Relaxed structures from a DFT study of an O vacancy near the interface of HfO2 on Si(001)

They can include metastable forms and reference structures, such as a clean host or a free molecule. Learned potentials proposed many of the starting structures, and made any amorphous part.

A periodic cell (H4Hf39O89Si104), relaxed in r2SCAN:
236
Lattice="10.8885 0 0 0 10.8885 0 -0.3885 -0.5417 31.6355" pbc="T T T"
O 1.349 9.37 0.142
Si 2.415 3.059 0.238
O 1.156 4.167 0.223
Si 7.646 8.37 0.39
Si 0.19 10.514 0.405
Si 5.338 10.669 0.44
Si 10.858 5.206 0.634
Si 7.45 3.206 0.705
Si 5.828 5.018 0.739
Si 2.392 8.225 0.681
Si 1.297 1.367 1.621
Si 9.338 9.493 1.674
Si 6.542 1.34 1.795
Si 3.933 4.054 1.793
Si 9.304 4.038 1.916
Si 6.721 6.802 1.933
Si 3.921 9.486 1.902
Si 1.136 6.751 1.952
Si 8.017 -0.01 3.084
Si 10.753 2.611 3.104
Si 2.548 0.037 3.156
Si 5.204 2.672 3.214
Si 2.602 5.413 3.2
Si 5.293 8.125 3.241
Si 10.63 8.161 3.187
Si 8.069 5.47 3.311
Si 9.37 1.313 4.505
Si 1.205 4.022 4.499
Si 6.619 4.055 4.544
Si 1.16 9.533 4.501
Si 6.676 9.531 4.519
Si 3.889 1.331 4.597
Si 3.907 6.778 4.588
Si 9.4 6.813 4.653
Si 5.298 -0.027 5.902
Si 10.7 -0.03 5.905
Si 2.534 2.701 5.929
Si 8.009 2.688 5.877
Si 5.27 5.41 5.933
Si 10.778 5.402 5.913
Si 2.524 8.162 5.888
Si 7.995 8.176 5.935
Si 9.373 4.053 7.242
Si 3.915 9.5 7.246
Si 1.17 1.336 7.268
Si 6.651 1.336 7.275
Si 3.905 4.055 7.302
Si 1.214 6.778 7.294
Si 6.635 6.796 7.27
Si 9.358 9.511 7.306
Si 2.555 -0.024 8.599
Si 5.284 2.689 8.646
Si 10.715 2.705 8.63
Si 8.019 5.429 8.594
Si 5.258 8.138 8.626
Si 10.718 8.132 8.65
Si 7.995 -0.022 8.667
Si 2.565 5.423 8.678
Si 3.891 1.321 9.993
Si 9.368 1.356 10.005
Si 1.182 4.048 10.023
Si 6.665 4.087 9.965
Si 3.941 6.782 10.03
Si 9.357 6.757 10.009
Si 1.219 9.505 9.977
Si 6.603 9.492 10.009
Si -0.125 -0.005 11.33
Si 8.021 2.754 11.339
Si 5.228 -0.035 11.372
Si 2.547 2.677 11.382
Si 5.311 5.401 11.37
Si 10.724 5.412 11.397
Si 7.948 8.09 11.35
Si 2.566 8.155 11.36
Si 6.583 1.43 12.621
Si 9.357 9.497 12.579
Si 3.94 4.035 12.718
Si 1.244 6.773 12.721
Si 1.199 1.326 12.789
Si 9.368 4.062 12.791
Si 6.628 6.731 12.803
Si 3.884 9.487 12.788
Si 7.99 0.046 13.805
Si 10.69 8.151 13.956
Si 5.272 2.697 14.132
Si 2.65 5.414 14.093
Si 5.221 8.085 14.141
Si 2.544 -0.028 14.194
Si -0.122 2.727 14.167
Si 7.999 5.372 14.204
Si 6.685 9.596 15.151
Si 9.244 1.319 15.301
Si 9.471 6.768 15.413
Si 1.119 9.42 15.433
Si 1.316 4.093 15.519
Si 3.965 1.305 15.571
Si 6.597 4.023 15.608
Si 3.925 6.723 15.643
Si 8.113 8.343 16.434
Si 10.324 10.6 16.564
Si 0.338 5.865 16.722
Si 1.984 7.619 16.663
Si 5.559 -0.013 16.753
Si 7.687 2.293 16.787
Si 2.915 2.965 16.901
Si 5.149 5.203 17.113
O 9.174 9.487 17.207
O 6.643 1.108 17.336
O 6.976 7.651 17.329
O 4.038 4.016 17.593
O 10.579 0.428 18.03
H 8.387 2.838 17.979
O 5.01 9.896 17.971
H 2.164 8.052 18.067
O -0.018 5.41 18.233
O 2.352 2.334 18.306
O 5.742 5.756 18.542
Hf 5.979 7.999 19.036
Hf 9.215 10.234 19.317
O 7.715 8.976 19.41
Hf 0.986 1.394 19.465
O 1.671 10.298 19.544
O 3.911 7.901 19.575
Hf 3.678 10.004 19.705
O 10.56 2.831 19.797
O 8.073 0.901 19.907
O 4.311 1.073 19.941
O 8.572 6.141 19.851
Hf 10.109 4.851 19.973
O 5.963 3.015 20.052
Hf 3.919 3.181 20.178
O 10.112 8.746 20.304
O 2.467 4.567 20.475
Hf 6.83 4.962 20.456
O 5.491 9.744 20.632
O 8.497 3.772 20.677
O 10.479 0.375 20.795
Hf 6.23 0.931 20.784
O 6.519 7.133 20.761
O 4.805 5.075 21.041
O 2.065 1.968 21.08
Hf 3.318 6.63 21.124
Hf 8.389 7.85 21.186
Hf 9.208 2.008 21.402
Hf 0.849 9.579 21.482
O 0.342 5.262 21.552
O 1.504 7.643 21.566
O 2.941 10.063 21.637
O 7.654 9.86 21.889
O 7.311 1.941 22.216
O 4.005 2.916 22.224
Hf 1.674 3.808 22.294
O 4.421 7.66 22.33
O 9.133 6.333 22.425
O 6.888 4.931 22.513
O 5.237 0.486 22.644
O -0.216 2.821 22.582
Hf 3.199 0.862 22.738
Hf 5.714 9.101 22.743
O 3.001 5.481 22.909
O 10.181 8.721 22.852
Hf 0.153 6.752 22.997
Hf 4.98 4.57 23.189
O 1.063 -0.242 23.275
O 7.416 7.941 23.267
O 9.225 0.77 23.437
O 2.059 2.252 23.711
Hf 8.629 9.749 23.735
Hf 7.844 5.995 24.043
Hf 0.217 1.486 24.113
Hf 6.785 1.474 24.129
O 0.858 5.041 24.08
O 1.623 7.75 24.33
O 5.834 3.2 24.401
O 6.688 10.341 24.392
O 3.315 -0.267 24.487
O 5.755 5.949 24.561
O 4.987 8.564 24.762
O 9.931 6.632 24.851
O 3.616 4.292 24.983
Hf 2.589 6.043 24.954
O 8.518 4.394 25.284
Hf 1.662 9.589 25.268
O 5.163 1.256 25.592
O 0.281 2.865 25.583
O 8.846 9.602 25.731
O 0.758 0.413 25.813
O 7.964 1.499 25.817
Hf 10.515 4.795 25.799
O 7.671 7.034 25.867
Hf 4.783 10.227 25.915
Hf 5.697 7.239 26.121
Hf 4.356 2.976 26.177
O 3.676 6.818 26.5
O 1.417 5.683 26.568
Hf 9.435 7.766 26.588
O 0.357 8.72 26.713
O 3.056 9.491 26.794
Hf 7.807 3.252 26.949
O 5.832 3.963 27.035
O 6.233 9.163 27.073
Hf 8.025 -0.174 27.373
Hf 0.51 1.808 27.396
O 2.647 2.684 27.379
O 9.801 3.354 27.422
O 9.917 5.977 27.541
O 9.85 0.49 27.871
O 4.528 0.315 27.984
O 7.135 1.653 28.116
O 6.124 6.664 28.123
Hf 2.397 6.66 28.154
O 8.945 8.886 28.235
O 1.468 0.216 28.568
O 3.719 5.231 28.688
Hf -0.045 9.71 28.718
O 7.812 4.304 28.766
Hf 3.144 9.921 28.833
Hf 5.847 4.845 28.978
O 1.641 8.447 28.994
O 0.635 2.95 29.108
Hf 10.187 4.626 29.052
Hf 2.607 3.578 29.214
O 1.269 5.345 29.212
O 4.33 8.348 29.201
Hf 6.331 8.414 29.209
O 6.956 10.354 29.239
O 4.709 2.898 29.33
Hf 5.67 1.114 29.36
O 7.51 7.353 30.497
O 10.229 10.269 30.519
O 4.368 -0.105 30.648
H 7.332 2.325 30.875
O 5.408 5.093 30.871
O 9.759 5.158 30.9
H 2.667 7.011 31.163
O 6.044 8.962 31.57

A periodic cell (H4Hf39O89Si104, charge +2), relaxed in r2SCAN:
236
Lattice="10.8885 0 0 0 10.8885 0 -0.3885 -0.5417 31.6355" pbc="T T T"
O 1.278 9.296 0.161
O 1.191 4.019 0.296
Si 7.568 8.323 0.353
Si 0.082 10.39 0.371
Si 5.289 10.648 0.418
Si 5.864 5.004 0.645
Si 7.434 3.153 0.671
Si 10.86 5.132 0.656
Si 2.369 8.181 0.67
Si 2.169 2.983 1.06
Si 9.264 9.407 1.673
Si 1.071 1.133 1.849
Si 6.514 1.3 1.778
Si 9.264 3.989 1.913
Si 4.026 4.078 1.858
Si 6.677 6.761 1.928
Si 3.88 9.456 1.894
Si 1.132 6.697 1.952
Si 7.974 10.83 3.081
Si 10.631 2.588 3.221
Si 2.554 5.375 3.246
Si 5.248 8.089 3.237
Si 10.598 8.096 3.183
Si 5.214 2.603 3.25
Si 8.037 5.434 3.309
Si 2.531 10.817 3.255
Si 1.115 9.441 4.549
Si 6.641 9.485 4.523
Si 9.285 1.23 4.573
Si 3.863 1.291 4.63
Si 1.167 3.976 4.552
Si 6.607 4.017 4.567
Si 3.901 6.738 4.616
Si 9.368 6.768 4.661
Si 5.277 -0.071 5.92
Si 10.672 -0.088 5.938
Si 7.965 2.647 5.923
Si 10.741 5.372 5.943
Si 2.492 8.094 5.925
Si 7.97 8.14 5.941
Si 2.513 2.659 5.964
Si 5.257 5.367 5.956
Si 1.143 1.292 7.289
Si 6.613 1.292 7.31
Si 3.885 4.021 7.325
Si 9.348 4.014 7.267
Si 1.185 6.73 7.333
Si 6.619 6.763 7.284
Si 3.893 9.457 7.259
Si 9.326 9.465 7.331
Si 2.537 -0.062 8.612
Si 10.698 2.671 8.647
Si 8.001 5.401 8.611
Si 5.243 8.106 8.639
Si 7.974 -0.055 8.689
Si 5.258 2.658 8.672
Si 2.547 5.386 8.703
Si 10.696 8.1 8.675
Si 3.868 1.289 10.01
Si 9.351 1.328 10.02
Si 1.165 4.014 10.041
Si 6.647 4.061 9.978
Si 9.339 6.727 10.028
Si 3.925 6.756 10.043
Si 1.201 9.477 9.992
Si 6.584 9.463 10.024
Si -0.135 -0.024 11.34
Si 8.011 2.736 11.348
Si 5.216 -0.057 11.383
Si 2.533 2.651 11.397
Si 5.301 5.383 11.38
Si 10.714 5.39 11.408
Si 2.558 8.136 11.371
Si 7.935 8.068 11.362
Si 6.572 1.415 12.624
Si 9.347 9.479 12.582
Si 3.93 4.017 12.722
Si 1.235 6.756 12.726
Si 1.188 1.307 12.8
Si 9.36 4.046 12.799
Si 6.617 6.715 12.811
Si 3.876 9.472 12.797
Si 7.987 0.039 13.801
Si 10.688 8.143 13.956
Si 5.269 2.69 14.133
Si 2.648 5.405 14.093
Si 5.219 8.077 14.148
Si 2.542 -0.037 14.201
Si -0.124 2.717 14.171
Si 7.995 5.365 14.207
Si 6.684 9.595 15.149
Si 9.238 1.316 15.295
Si 9.467 6.765 15.408
Si 1.119 9.414 15.432
Si 1.315 4.089 15.516
Si 3.963 1.305 15.572
Si 6.595 4.02 15.606
Si 3.921 6.719 15.642
Si 8.123 8.351 16.428
Si 10.33 -0.283 16.555
Si 5.565 -0.003 16.747
Si 0.34 5.868 16.703
Si 1.983 7.616 16.662
Si 7.691 2.297 16.783
Si 2.922 2.975 16.896
Si 5.157 5.212 17.106
O 9.181 9.497 17.201
O 6.646 1.115 17.339
O 6.981 7.659 17.318
O 4.049 4.021 17.606
O 10.587 0.446 18.017
H 8.398 2.846 17.967
O 5.016 9.913 17.97
H 2.153 8.038 18.07
O -0.009 5.42 18.217
O 2.37 2.359 18.314
O 5.752 5.775 18.531
Hf 5.989 8.034 19.013
Hf 9.215 10.263 19.302
Hf 0.987 1.415 19.447
O 7.723 9.003 19.389
O 1.682 10.327 19.537
O 3.923 7.943 19.557
Hf 3.686 10.037 19.696
O 10.571 2.861 19.788
O 8.583 6.178 19.826
O 8.08 0.938 19.89
O 4.303 1.111 19.939
O 5.963 3.051 20.019
Hf 10.118 4.883 19.95
Hf 3.916 3.221 20.108
O 10.13 8.777 20.276
O 2.477 4.605 20.437
Hf 6.84 5.005 20.413
O 8.499 3.806 20.633
O 5.507 9.795 20.62
O 6.531 7.177 20.748
O 10.484 0.407 20.791
Hf 6.233 1.002 20.751
O 4.816 5.119 21.006
O 2.065 2.002 21.068
Hf 3.324 6.669 21.084
Hf 8.414 7.874 21.156
Hf 9.217 2.052 21.367
O 0.36 5.289 21.53
O 1.514 7.68 21.536
Hf 0.854 9.614 21.463
O 2.942 10.111 21.638
O 7.703 9.871 21.861
O 7.323 1.995 22.185
O 4.008 2.968 22.183
Hf 1.691 3.838 22.255
O 4.434 7.692 22.305
O 9.156 6.347 22.402
O 6.907 4.966 22.481
O 5.263 0.539 22.628
O -0.208 2.854 22.569
Hf 3.231 0.927 22.692
Hf 5.748 9.128 22.68
O 10.193 8.733 22.818
O 2.999 5.53 22.861
Hf 0.173 6.783 22.959
Hf 4.989 4.619 23.12
O 1.03 -0.229 23.294
O 7.438 7.959 23.251
O 9.196 0.827 23.459
O 2.075 2.288 23.699
Hf 8.657 9.773 23.705
Hf 7.869 6.021 24.008
Hf 0.224 1.534 24.092
Hf 6.859 1.49 24.096
O 0.88 5.081 24.066
O 5.841 3.22 24.349
O 1.63 7.805 24.302
O 6.734 10.373 24.343
O 3.313 -0.187 24.479
O 5.787 5.98 24.529
O 5.007 8.63 24.709
O 9.954 6.667 24.833
O 3.664 4.378 24.909
Hf 2.608 6.102 24.899
Hf 1.663 9.65 25.218
O 8.541 4.427 25.317
O 5.263 1.267 25.581
O 0.263 2.905 25.576
O 8.865 9.645 25.72
O 0.773 0.47 25.821
O 7.996 1.53 25.849
Hf 10.554 4.852 25.772
O 7.698 7.078 25.835
Hf 4.781 10.272 25.872
Hf 4.443 3.02 26.024
Hf 5.724 7.302 26.035
O 3.71 6.903 26.429
O 1.463 5.742 26.543
Hf 9.447 7.805 26.561
O 0.369 8.774 26.71
O 3.056 9.533 26.771
Hf 7.864 3.276 26.965
O 5.846 3.926 27.081
O 6.25 9.227 27.05
O 2.718 2.783 27.231
Hf 8.024 -0.141 27.348
Hf 0.512 1.836 27.378
O 9.859 3.378 27.486
O 9.963 6.023 27.53
O 9.857 0.537 27.87
O 4.531 0.363 27.963
O 6.181 6.723 28.052
Hf 2.467 6.779 28.087
O 7.139 1.694 28.152
O 8.948 8.929 28.219
O 3.806 5.301 28.536
O 1.482 0.271 28.572
Hf -0.039 9.745 28.67
O 7.838 4.366 28.756
Hf 3.141 9.966 28.791
Hf 5.929 4.957 28.91
Hf 2.726 3.677 28.988
Hf 10.324 4.687 29.023
O 1.644 8.506 28.993
O 0.795 2.993 29.116
O 4.301 8.33 29.109
O 1.364 5.434 29.171
Hf 6.306 8.456 29.16
Hf 5.663 1.136 29.347
O 6.93 10.378 29.259
O 4.531 2.845 29.514
O 7.44 7.321 30.459
O 10.216 10.264 30.507
O 4.325 -0.125 30.631
O 5.383 5.112 30.81
H 7.345 2.281 30.851
O 9.85 5.079 30.894
H 2.648 6.991 31.146
O 5.984 8.93 31.557

A periodic cell (H4Hf39O89Si104, charge +1, net moment 1 μB), relaxed in r2SCAN:
236
Lattice="10.8885 0 0 0 10.8885 0 -0.3885 -0.5417 31.6355" pbc="T T T"
O 1.304 9.332 0.147
O 1.16 4.11 0.232
Si 7.604 8.342 0.372
Si 0.131 10.458 0.394
Si 5.307 10.651 0.426
Si 2.302 2.977 0.56
Si 10.852 5.177 0.646
Si 7.437 3.186 0.681
Si 5.837 5.016 0.689
Si 2.37 8.205 0.674
Si 1.168 1.258 1.735
Si 9.292 9.453 1.67
Si 6.523 1.321 1.775
Si 3.968 4.081 1.812
Si 9.278 4.016 1.911
Si 6.695 6.782 1.93
Si 3.893 9.471 1.896
Si 1.126 6.729 1.954
Si 7.987 -0.032 3.079
Si 2.531 -0.013 3.199
Si 5.196 2.638 3.214
Si 10.681 2.599 3.161
Si 2.572 5.397 3.218
Si 5.264 8.107 3.238
Si 10.603 8.132 3.182
Si 8.048 5.455 3.307
Si 9.316 1.277 4.537
Si 1.182 3.999 4.517
Si 6.6 4.039 4.545
Si 1.127 9.492 4.519
Si 6.651 9.51 4.517
Si 3.868 1.315 4.606
Si 3.893 6.761 4.598
Si 9.378 6.792 4.656
Si 10.677 -0.055 5.917
Si 5.279 -0.045 5.906
Si 2.516 2.683 5.942
Si 7.973 2.67 5.895
Si 5.254 5.391 5.939
Si 10.756 5.388 5.923
Si 2.5 8.133 5.903
Si 7.975 8.161 5.936
Si 9.352 4.036 7.248
Si 3.896 9.483 7.249
Si 1.15 1.316 7.275
Si 6.623 1.317 7.29
Si 3.889 4.04 7.31
Si 1.193 6.757 7.309
Si 6.62 6.781 7.273
Si 9.336 9.491 7.316
Si 2.539 -0.04 8.603
Si 10.699 2.69 8.634
Si 8.004 5.418 8.599
Si 5.243 8.125 8.628
Si 7.978 -0.035 8.674
Si 5.263 2.676 8.658
Si 2.55 5.408 8.687
Si 10.701 8.118 8.659
Si 3.873 1.307 10
Si 9.354 1.344 10.01
Si 1.167 4.033 10.028
Si 6.651 4.076 9.969
Si 9.342 6.744 10.016
Si 3.928 6.771 10.033
Si 1.205 9.493 9.983
Si 6.587 9.479 10.013
Si -0.135 -0.013 11.333
Si 8.012 2.747 11.342
Si 5.217 -0.044 11.376
Si 2.533 2.667 11.387
Si 5.301 5.394 11.373
Si 10.714 5.403 11.4
Si 2.557 8.147 11.364
Si 7.936 8.081 11.354
Si 6.574 1.423 12.621
Si 9.348 9.489 12.579
Si 3.93 4.027 12.718
Si 1.236 6.766 12.723
Si 1.189 1.318 12.793
Si 9.36 4.055 12.794
Si 6.618 6.725 12.806
Si 3.876 9.481 12.791
Si 7.985 0.044 13.803
Si 10.685 8.148 13.955
Si 5.266 2.695 14.131
Si 2.646 5.411 14.093
Si 5.217 8.083 14.144
Si 2.539 -0.031 14.197
Si -0.126 2.724 14.169
Si 7.994 5.37 14.204
Si 6.682 9.596 15.151
Si 9.239 1.319 15.299
Si 9.467 6.767 15.411
Si 1.116 9.418 15.431
Si 1.314 4.092 15.519
Si 3.961 1.306 15.572
Si 6.593 4.023 15.605
Si 3.921 6.722 15.643
Si 8.117 8.349 16.431
Si 10.325 -0.284 16.561
Si 0.337 5.867 16.714
Si 1.981 7.619 16.662
Si 5.561 -0.007 16.751
Si 7.686 2.297 16.785
Si 2.918 2.971 16.901
Si 5.153 5.209 17.111
O 9.176 9.494 17.206
O 6.643 1.113 17.338
O 6.979 7.657 17.326
O 4.044 4.019 17.602
O 10.585 0.436 18.026
H 8.388 2.845 17.973
O 5.014 9.906 17.974
H 2.156 8.047 18.069
O -0.014 5.414 18.227
O 2.364 2.347 18.314
O 5.749 5.765 18.538
Hf 5.987 8.016 19.028
Hf 9.218 10.246 19.313
O 7.723 8.986 19.404
Hf 0.989 1.402 19.459
O 1.68 10.311 19.544
O 3.92 7.922 19.569
Hf 3.686 10.02 19.704
O 10.569 2.844 19.796
O 8.582 6.158 19.844
O 8.079 0.917 19.903
O 4.309 1.091 19.945
O 5.966 3.032 20.04
Hf 10.119 4.864 19.964
Hf 3.919 3.201 20.143
O 10.125 8.76 20.294
Hf 6.839 4.982 20.438
O 2.475 4.586 20.458
O 5.503 9.769 20.63
O 8.502 3.787 20.658
O 10.485 0.389 20.797
Hf 6.234 0.968 20.772
O 6.529 7.154 20.758
O 4.814 5.096 21.026
O 2.067 1.983 21.078
Hf 3.323 6.649 21.106
Hf 8.406 7.859 21.175
Hf 9.217 2.029 21.388
O 0.355 5.272 21.545
Hf 0.854 9.595 21.477
O 1.512 7.66 21.552
O 2.944 10.086 21.642
O 7.684 9.86 21.88
O 7.323 1.966 22.206
O 4.006 2.944 22.204
Hf 1.688 3.821 22.278
O 4.432 7.673 22.32
O 9.15 6.337 22.419
O 6.902 4.946 22.501
O 5.254 0.512 22.639
O -0.207 2.835 22.581
Hf 3.22 0.894 22.717
Hf 5.736 9.111 22.714
O 10.192 8.724 22.84
O 3.002 5.507 22.886
Hf 0.169 6.765 22.981
Hf 4.987 4.596 23.155
O 1.05 -0.237 23.291
O 7.432 7.945 23.264
O 9.214 0.795 23.456
O 2.073 2.268 23.711
Hf 8.648 9.757 23.724
Hf 7.864 6.004 24.032
Hf 0.226 1.51 24.109
Hf 6.831 1.478 24.119
O 0.875 5.059 24.079
O 1.632 7.778 24.316
O 5.827 3.2 24.372
O 6.716 10.354 24.37
O 3.323 -0.227 24.485
O 5.781 5.957 24.551
O 5.005 8.59 24.738
O 9.949 6.646 24.848
O 3.645 4.34 24.947
Hf 2.602 6.075 24.93
Hf 1.667 9.621 25.244
O 8.538 4.406 25.312
O 5.228 1.254 25.596
O 0.279 2.885 25.587
O 8.856 9.619 25.731
O 0.779 0.447 25.824
O 7.988 1.512 25.839
Hf 10.543 4.824 25.794
O 7.694 7.052 25.858
Hf 4.789 10.242 25.895
Hf 4.411 2.997 26.09
Hf 5.72 7.264 26.084
O 3.7 6.862 26.467
O 1.447 5.721 26.563
Hf 9.452 7.783 26.581
O 0.367 8.752 26.708
O 3.06 9.512 26.783
Hf 7.85 3.257 26.97
O 5.852 3.928 27.058
O 6.241 9.183 27.069
O 2.7 2.746 27.32
Hf 8.032 -0.167 27.369
Hf 0.518 1.822 27.394
O 9.846 3.367 27.469
O 9.951 5.999 27.548
O 9.861 0.514 27.872
O 4.536 0.336 27.98
O 7.151 1.661 28.143
Hf 2.452 6.724 28.126
O 6.153 6.676 28.093
O 8.959 8.908 28.231
O 1.484 0.245 28.577
O 3.771 5.247 28.593
Hf -0.037 9.729 28.703
O 7.826 4.32 28.772
Hf 3.145 9.941 28.813
Hf 10.285 4.658 29.049
Hf 5.894 4.88 28.953
O 1.639 8.475 28.993
O 0.74 2.965 29.123
Hf 2.697 3.622 29.112
O 4.295 8.31 29.142
O 1.342 5.383 29.202
Hf 6.305 8.418 29.19
O 6.944 10.349 29.252
Hf 5.681 1.112 29.359
O 4.657 2.884 29.43
O 7.476 7.335 30.478
O 10.222 10.277 30.515
O 4.343 -0.13 30.63
O 5.381 5.122 30.841
H 7.343 2.304 30.859
O 9.803 5.138 30.896
H 2.649 7 31.154
O 6.001 8.933 31.557

A periodic cell (H4Hf39O89Si104), relaxed in r2SCAN:
236
Lattice="10.8885 0 0 0 10.8885 0 -0.3885 -0.5417 31.6355" pbc="T T T"
O 1.471 9.493 0.164
Si 2.174 3.279 0.334
Si 7.698 8.406 0.418
Si 0.23 10.551 0.406
Si 5.435 10.741 0.446
Si 0.125 4.665 0.523
Si 5.845 5.046 0.746
Si 7.491 3.253 0.752
O 0.51 6.235 0.765
Si 2.556 8.408 0.759
Si 1.248 1.46 1.636
Si 9.389 9.527 1.702
Si 6.583 1.398 1.816
Si 3.88 4.138 1.776
Si 6.739 6.841 1.943
Si 9.348 3.996 2.019
Si 1.316 6.946 2.019
Si 4.047 9.641 1.965
Si 8.045 0.027 3.106
Si 2.577 0.143 3.156
Si 10.737 2.583 3.226
Si 5.187 2.728 3.186
Si 10.676 8.223 3.236
Si 2.638 5.471 3.255
Si 8.122 5.528 3.311
Si 5.332 8.174 3.276
Si 1.217 4.061 4.528
Si 6.633 4.108 4.52
Si 1.202 9.614 4.521
Si 9.36 1.309 4.595
Si 3.909 1.404 4.621
Si 3.935 6.844 4.633
Si 6.713 9.571 4.55
Si 9.43 6.865 4.679
Si 5.314 0.02 5.911
Si 7.995 2.732 5.894
Si 10.793 5.443 5.938
Si 5.3 5.453 5.946
Si 2.545 8.226 5.916
Si 10.725 -0.008 5.961
Si 2.552 2.755 5.961
Si 8.024 8.217 5.968
Si 1.19 1.38 7.297
Si 6.655 1.378 7.298
Si 3.93 4.103 7.322
Si 9.379 4.091 7.254
Si 1.231 6.824 7.311
Si 6.659 6.833 7.291
Si 9.383 9.534 7.35
Si 3.937 9.552 7.269
Si 2.571 0.016 8.623
Si 10.722 2.743 8.644
Si 8.034 5.463 8.615
Si 5.274 8.175 8.639
Si 8.007 0.016 8.682
Si 5.291 2.725 8.671
Si 2.582 5.467 8.69
Si 10.735 8.156 8.685
Si 3.901 1.356 10.017
Si 9.381 1.39 10.019
Si 1.194 4.085 10.03
Si 6.679 4.118 9.981
Si 3.957 6.819 10.044
Si 9.371 6.782 10.035
Si 1.236 9.537 9.996
Si 6.618 9.525 10.022
Si -0.115 0.024 11.341
Si 5.238 -0.009 11.385
Si 2.551 2.71 11.395
Si 8.031 2.781 11.352
Si 5.321 5.43 11.381
Si 10.735 5.435 11.414
Si 7.957 8.118 11.364
Si 2.579 8.183 11.374
Si 6.593 1.454 12.629
Si 9.368 9.523 12.587
Si 3.949 4.063 12.727
Si 1.256 6.797 12.73
Si 1.205 1.353 12.798
Si 9.378 4.083 12.803
Si 6.636 6.756 12.814
Si 3.895 9.512 12.799
Si 7.997 0.069 13.809
Si 10.696 8.169 13.96
Si 5.276 2.716 14.136
Si 2.657 5.437 14.103
Si 2.549 -0.007 14.198
Si -0.117 2.747 14.178
Si 8.004 5.389 14.211
Si 5.226 8.104 14.15
Si 6.693 9.614 15.149
Si 9.246 1.339 15.308
Si 9.48 6.781 15.414
Si 1.127 9.437 15.432
Si 1.323 4.11 15.524
Si 3.97 1.321 15.572
Si 6.602 4.036 15.612
Si 3.93 6.742 15.654
Si 8.113 8.35 16.427
Si 10.326 -0.278 16.554
Si 5.562 -0.004 16.75
Si 0.345 5.88 16.725
Si 1.986 7.637 16.667
Si 7.686 2.304 16.796
Si 2.917 2.974 16.903
Si 5.15 5.21 17.111
O 9.178 9.493 17.198
O 6.641 1.117 17.341
O 6.974 7.651 17.315
O 4.039 4.024 17.596
O 10.579 0.433 18.021
H 8.38 2.851 17.989
O 5.009 9.892 17.956
H 2.154 8.078 18.07
O -0.012 5.416 18.233
O 2.358 2.336 18.308
O 5.748 5.756 18.54
Hf 5.978 7.989 19.027
Hf 9.219 10.221 19.298
O 7.717 8.965 19.397
Hf 0.985 1.385 19.453
O 1.665 10.287 19.521
O 3.908 7.879 19.559
Hf 3.67 9.982 19.678
O 10.557 2.821 19.785
O 8.558 6.129 19.826
O 8.072 0.885 19.886
O 4.307 1.05 19.923
O 5.959 2.998 20.027
Hf 10.097 4.839 19.958
Hf 3.919 3.157 20.165
O 10.113 8.727 20.278
Hf 6.822 4.949 20.437
O 2.463 4.539 20.468
O 5.485 9.719 20.607
O 8.489 3.759 20.664
O 10.476 0.361 20.777
Hf 6.227 0.903 20.754
O 6.514 7.126 20.756
O 4.799 5.053 21.027
O 2.066 1.944 21.072
Hf 3.312 6.605 21.108
Hf 8.388 7.839 21.168
Hf 9.199 1.992 21.381
O 0.336 5.239 21.533
Hf 0.845 9.555 21.454
O 1.496 7.619 21.55
O 2.939 10.035 21.609
O 7.638 9.844 21.875
O 7.298 1.921 22.186
O 4.018 2.88 22.215
Hf 1.667 3.783 22.277
O 4.407 7.638 22.316
O 9.119 6.308 22.393
O 6.875 4.918 22.494
O 5.234 0.455 22.619
O -0.219 2.794 22.564
Hf 3.192 0.825 22.72
Hf 5.704 9.072 22.722
O 10.162 8.697 22.825
O 2.999 5.453 22.894
Hf 0.136 6.728 22.972
O 1.06 -0.276 23.24
Hf 4.979 4.534 23.179
O 7.407 7.923 23.254
O 9.215 0.744 23.411
O 2.059 2.214 23.695
Hf 8.616 9.726 23.723
O 0.843 5.01 24.047
Hf 7.82 5.982 24.018
Hf 0.213 1.444 24.078
Hf 6.747 1.445 24.082
O 1.605 7.705 24.316
O 5.882 3.199 24.409
O 6.662 10.304 24.384
O 3.304 -0.34 24.452
O 5.725 5.923 24.555
O 9.903 6.6 24.815
O 4.97 8.517 24.755
O 3.593 4.24 24.948
Hf 2.577 5.997 24.933
O 8.493 4.358 25.224
Hf 1.668 9.534 25.256
O 5.086 1.231 25.498
O 0.278 2.818 25.553
Hf 10.477 4.746 25.744
O 8.848 9.568 25.711
O 0.743 0.348 25.773
O 7.915 1.445 25.782
O 7.64 6.996 25.858
Hf 4.794 10.194 25.884
Hf 5.666 7.205 26.126
Hf 4.275 2.914 26.158
O 1.384 5.597 26.529
O 3.632 6.763 26.509
Hf 9.413 7.719 26.571
O 0.358 8.648 26.719
O 3.072 9.447 26.778
Hf 7.715 3.23 26.861
O 5.729 3.908 27.039
O 6.239 9.147 27.052
Hf 8.01 -0.189 27.345
Hf 0.503 1.734 27.35
O 2.622 2.64 27.374
O 9.726 3.243 27.351
O 9.881 5.916 27.468
O 9.848 0.421 27.85
O 4.515 0.317 27.948
O 7.115 1.649 28.078
Hf 2.276 6.573 28.122
O 6.09 6.65 28.135
O 8.917 8.829 28.225
O 1.463 0.155 28.542
O 7.765 4.313 28.657
O 3.639 5.218 28.732
Hf -0.049 9.658 28.708
Hf 3.166 9.869 28.804
O 0.611 2.868 29.029
Hf 10.084 4.456 28.951
Hf 5.79 4.827 28.956
O 1.668 8.386 28.981
Hf 2.542 3.548 29.239
O 1.159 5.269 29.205
Hf 6.418 8.41 29.212
O 6.969 10.366 29.211
Hf 5.647 1.114 29.332
O 4.438 8.432 29.275
O 4.635 2.877 29.385
O 7.589 7.365 30.535
O 10.239 10.217 30.513
O 4.426 -0.049 30.668
O 9.715 4.146 30.818
H 7.359 2.38 30.921
O 5.478 5.09 30.863
H 2.778 7.113 31.26
O 6.125 9.013 31.582
